Relaxed point defects in TiMoC2 (R-3m)

Each is one defect in a periodic cell, named by the atoms that it adds and removes. Nearby atoms may have rearranged, and its site needn't be the most stable one. Unless it was free, the lattice is the bulk crystal's, which may come from another functional.

H in place of one C atom (C49HMo25Ti25), relaxed in PBEsol:
100
Lattice="-7.5787 -4.3756 5.0037 0 8.7511 5.0037 -7.5787 4.3756 -5.0037" pbc="T T T"
Ti -7.576 4.377 -4.969
Mo -9.161 3.462 -2.542
Mo -5.992 3.462 -2.542
Mo -7.576 6.206 -2.542
H -7.576 4.378 -1.319
C -12.122 1.752 -1.233
C -9.084 1.763 -1.22
C -6.068 1.763 -1.22
C -3.03 1.752 -1.233
C -10.594 4.378 -1.22
C -4.559 4.378 -1.22
C -9.086 6.99 -1.22
C -6.067 6.99 -1.22
C -7.576 9.627 -1.233
Ti -12.129 0.013 -0.011
Ti -3.023 0.013 -0.012
Ti -13.632 2.616 -0.011
Ti -10.586 2.639 0.005
Ti -4.567 2.639 0.005
Ti -7.576 7.852 0.005
Ti -9.079 10.502 -0.012
Ti -7.576 2.55 0.062
Ti -9.158 5.29 0.062
Ti -5.994 5.29 0.061
C -13.649 0.871 1.243
C -10.614 0.877 1.241
C -7.576 0.871 1.228
C -4.538 0.877 1.241
C -1.503 0.871 1.243
C -12.126 3.496 1.241
C -9.088 3.504 1.225
C -6.064 3.504 1.225
C -3.026 3.495 1.241
C -10.613 6.13 1.228
C -7.576 6.123 1.225
C -4.54 6.13 1.228
C -9.088 8.758 1.241
C -6.065 8.758 1.241
C -7.576 11.389 1.243
Mo -10.624 -0.87 2.513
Mo -7.576 -0.873 2.486
Mo -4.529 -0.87 2.513
Mo -12.147 1.738 2.511
Mo -3.004 1.737 2.511
Mo -9.089 1.759 2.506
Mo -6.063 1.759 2.506
Mo -13.644 4.361 2.513
Mo -10.6 4.376 2.506
Mo -7.576 4.377 2.471
Mo -4.553 4.376 2.506
Mo -1.508 4.361 2.513
Mo -12.123 7.002 2.486
Mo -9.087 6.997 2.506
Mo -6.065 6.996 2.506
Mo -3.03 7.002 2.486
Mo -10.596 9.639 2.513
Mo -4.556 9.64 2.513
Mo -7.576 9.656 2.511
C -7.576 -2.623 3.768
C -9.093 0.002 3.767
C -6.059 0.002 3.767
C -10.608 2.627 3.764
C -7.576 2.625 3.775
C -4.545 2.627 3.764
C -12.123 5.251 3.767
C -9.094 5.253 3.775
C -6.059 5.253 3.775
C -3.029 5.251 3.767
C -13.639 7.877 3.768
C -10.607 7.878 3.767
C -7.576 7.878 3.764
C -4.546 7.878 3.767
C -1.514 7.877 3.768
Ti -9.098 -1.76 4.992
Ti -10.604 0.869 5
Ti -7.576 0.867 5.022
Ti -4.548 0.869 5
Ti -12.128 3.508 5
Ti -9.088 3.504 5
Ti -6.065 3.504 5
Ti -3.025 3.508 4.999
Ti -13.652 6.127 4.992
Ti -10.616 6.132 5.022
Ti -7.576 6.122 5
Ti -4.537 6.132 5.022
Ti -9.1 8.753 5
Ti -6.053 8.753 4.999
C -7.576 -0.889 6.232
C -9.093 1.747 6.24
C -6.06 1.747 6.24
C -10.613 4.379 6.24
C -7.576 4.377 6.223
C -4.54 4.379 6.24
C -12.137 7.01 6.232
C -9.096 7.006 6.24
C -6.057 7.006 6.24
C -3.016 7.01 6.232
Mo -7.576 2.656 7.503
Mo -9.067 5.237 7.503
Mo -6.086 5.238 7.503
